Relaxed structures: R-3m Sr3V2O8(0001) on Pnna BiNbO4(010)

2 cells of Sr3V2O8(0001) on 2 of BiNbO4(010), with [1-210] along [100]; the film is strained by +3.1% and +1.8% in the plane and −1.2% along its normal. The learned potential PET-MAD placed the film on the substrate, for up to three pairs of terminations. DFT then relaxed up to 6 Å on each side of the interface, with the rest of the substrate held and the rest of the film rigid, and the same atoms of each slab alone.

The interface (16 Bi, 16 Nb, 112 O, 18 Sr and 12 V atoms), relaxed in r2SCAN+rVV10:
174
Lattice="0 5.6805 0 -9.9596 0 0 0 0 56" pbc="T T F"
Bi -6.38 4.158 7.029
Bi -1.4 4.158 7.029
O -5.592 2.336 7.604
O -0.612 2.336 7.604
O -9.667 5.044 7.748
O -4.688 5.044 7.748
O -7.495 0.698 8.807
O -2.515 0.698 8.807
O -7.373 3.715 8.824
O -2.394 3.715 8.824
Nb -6.252 1.892 9.373
Nb -1.273 1.892 9.373
Nb -8.845 4.854 9.488
Nb -3.865 4.854 9.488
O -9.892 3.488 10.128
O -4.912 3.488 10.128
O -4.995 0.695 10.156
O -0.015 0.695 10.156
O -7.07 2.359 11.143
O -2.091 2.359 11.143
O -7.924 5.189 11.244
O -2.944 5.189 11.244
Bi -8.591 1.42 12.338
Bi -3.611 1.42 12.338
Bi -6.349 4.26 12.338
Bi -1.369 4.26 12.338
O -7.052 0.469 13.492
O -2.073 0.469 13.492
O -7.887 3.31 13.492
O -2.907 3.31 13.492
O -9.935 2.041 14.586
O -4.955 2.041 14.586
O -5.005 4.881 14.586
O -0.025 4.881 14.586
Nb -6.225 0.859 15.256
Nb -1.245 0.859 15.256
Nb -8.715 3.699 15.256
Nb -3.735 3.699 15.256
O -7.495 2.041 15.926
O -2.515 2.041 15.926
O -7.445 4.881 15.926
O -2.465 4.881 15.926
O -5.397 0.469 17.02
O -0.417 0.469 17.02
O -9.542 3.31 17.02
O -4.563 3.31 17.02
Bi -8.839 1.42 18.174
Bi -3.859 1.42 18.174
Bi -6.101 4.26 18.174
Bi -1.121 4.26 18.174
O -5.397 2.371 19.328
O -0.417 2.371 19.328
O -9.542 5.211 19.328
O -4.563 5.211 19.328
O -7.495 0.799 20.422
O -2.515 0.799 20.422
O -7.445 3.639 20.422
O -2.465 3.639 20.422
Nb -6.225 1.981 21.092
Nb -1.245 1.981 21.092
Nb -8.715 4.821 21.092
Nb -3.735 4.821 21.092
O -9.935 0.799 21.762
O -4.955 0.799 21.762
O -5.005 3.639 21.762
O -0.025 3.639 21.762
O -7.052 2.371 22.856
O -2.073 2.371 22.856
O -7.887 5.211 22.856
O -2.907 5.211 22.856
Bi -8.591 1.42 24.01
Bi -3.611 1.42 24.01
Bi -6.349 4.26 24.01
Bi -1.369 4.26 24.01
O -7.013 0.5 25.142
O -2.043 0.492 25.15
O -7.901 3.322 25.17
O -2.927 3.327 25.168
O -9.747 1.786 26.331
O -4.757 1.823 26.279
O -0.22 4.607 26.311
O -5.207 4.652 26.336
Nb -6.157 0.783 26.931
Nb -8.753 3.603 26.927
Nb -1.262 0.784 26.951
Nb -3.779 3.614 26.967
O -7.242 2.142 27.604
O -2.266 2.176 27.644
O -7.664 4.994 27.591
O -2.672 4.982 27.572
O -0.501 0.248 28.657
O -5.429 0.432 28.713
O -9.287 3.043 28.748
O -4.427 3.144 28.728
Bi -8.777 1.123 29.527
Sr -1.474 3.875 29.582
Sr -6.534 4.021 29.624
Bi -4.005 1.355 29.961
O -0.308 1.763 31.016
O -5.269 0.042 31.295
O -7.7 2.59 31.334
O -4.908 2.921 31.325
O -9.842 4.434 31.461
O -2.729 4.835 31.517
V -9.289 2.908 31.931
V -4.3 4.448 31.995
O -2.71 2.021 33.082
O -7.664 5.362 33.123
Sr -0.996 0.054 33.297
Sr -6.156 1.882 33.373
O -9.465 2.489 33.541
O -4.588 4.52 33.619
V -2.759 2.373 34.731
V -7.725 5.058 34.765
O -7.089 3.503 35.206
O -2.14 3.935 35.155
O -4.376 2.112 35.303
O -9.364 5.208 35.303
O -6.771 0.638 35.445
O -1.752 1.161 35.426
Sr -9.352 2.332 35.954
Sr -4.372 5.173 35.954
Sr -6.037 2.308 37.302
Sr -1.057 5.148 37.302
O -8.486 0.88 37.921
O -3.544 0.915 37.926
O -1.084 2.341 37.928
O -3.506 3.721 37.921
O -8.524 3.755 37.926
O -6.064 5.181 37.928
V -2.712 2.313 38.494
V -7.692 5.153 38.494
O -6.023 2.328 39.697
O -1.043 5.168 39.697
Sr -9.355 2.32 39.942
Sr -4.375 5.16 39.942
O -2.725 2.308 40.186
O -7.705 5.149 40.186
V -6.036 2.325 41.389
V -1.056 5.165 41.389
O -5.238 0.921 41.963
O -0.227 0.885 41.957
O -7.664 2.287 41.954
O -5.207 3.725 41.957
O -0.259 3.761 41.963
O -2.684 5.128 41.954
Sr -2.712 2.332 42.582
Sr -7.692 5.173 42.582
Sr -9.357 2.308 43.93
Sr -4.377 5.148 43.93
O -6.878 0.995 44.412
O -1.898 3.835 44.412
O -1.75 0.976 44.596
O -4.373 2.242 44.573
O -6.73 3.817 44.596
O -9.353 5.082 44.573
V -6.021 2.325 45.059
V -1.041 5.165 45.059
O -9.192 1.972 46.331
O -4.213 4.812 46.331
Sr -2.652 2.622 46.608
Sr -7.632 5.462 46.608
O -6.15 2.076 46.726
O -1.171 4.916 46.726
V -9.271 2.369 47.985
V -4.291 5.209 47.985
O -3.866 1.155 48.319
O -8.845 3.996 48.319
O -0.907 2.051 48.525
O -5.887 4.892 48.525
O -8.197 1.305 48.779
O -3.217 4.145 48.779
Sr -5.932 2.411 48.979
Sr -0.952 5.251 48.979

The strained slab of R-3m Sr3V2O8(0001) alone (48 O, 18 Sr and 12 V atoms), relaxed in r2SCAN+rVV10:
78
Lattice="0 5.6805 0 -9.9596 0 0 0 0 32" pbc="T T F"
Sr -3.049 2.334 6.952
Sr -7.519 5.134 6.977
O -5.096 0.753 7.198
O -0.737 1.539 7.165
O -7.904 1.964 7.299
O -2.807 4.814 7.49
O -5.324 3.694 7.577
O -9.636 4.117 7.677
V -9.443 2.427 7.915
V -4.41 5.082 8.01
O -2.795 2.11 9.21
O -7.463 5.357 9.238
Sr -1.085 5.532 9.319
Sr -6.115 1.986 9.395
O -9.482 2.023 9.58
O -4.485 5.409 9.666
V -2.77 2.365 10.884
V -7.695 5.107 10.892
O -2.045 3.865 11.292
O -9.357 5.095 11.337
O -4.398 2.35 11.432
O -6.988 3.614 11.351
O -1.871 1.053 11.524
O -6.873 0.764 11.572
Sr -9.362 2.322 12.027
Sr -4.382 5.163 12.027
Sr -6.047 2.298 13.375
Sr -1.067 5.138 13.375
O -8.495 0.87 13.994
O -3.554 0.905 13.999
O -1.094 2.331 14.001
O -8.534 3.745 13.999
O -3.516 3.711 13.994
O -6.074 5.171 14.001
V -2.722 2.303 14.567
V -7.702 5.143 14.567
O -6.033 2.318 15.77
O -1.053 5.158 15.77
Sr -9.365 2.31 16.015
Sr -4.385 5.15 16.015
O -2.735 2.298 16.259
O -7.715 5.139 16.259
V -6.046 2.315 17.462
V -1.067 5.155 17.462
O -5.248 0.911 18.036
O -0.237 0.875 18.03
O -7.674 2.277 18.027
O -5.217 3.715 18.03
O -0.269 3.751 18.036
O -2.694 5.117 18.027
Sr -2.722 2.322 18.655
Sr -7.702 5.163 18.655
Sr -9.367 2.298 20.003
Sr -4.387 5.138 20.003
O -6.888 0.985 20.485
O -1.908 3.825 20.485
O -4.383 2.232 20.646
O -9.363 5.072 20.646
O -1.76 0.966 20.669
O -6.74 3.807 20.669
V -6.031 2.315 21.132
V -1.051 5.155 21.132
O -9.202 1.961 22.404
O -4.223 4.802 22.404
Sr -2.662 2.612 22.681
Sr -7.642 5.452 22.681
O -6.16 2.066 22.799
O -1.181 4.906 22.799
V -9.281 2.359 24.058
V -4.301 5.199 24.058
O -3.876 1.145 24.392
O -8.855 3.986 24.392
O -0.917 2.041 24.598
O -5.897 4.881 24.598
O -8.207 1.295 24.852
O -3.227 4.135 24.852
Sr -5.942 2.401 25.052
Sr -0.962 5.241 25.052
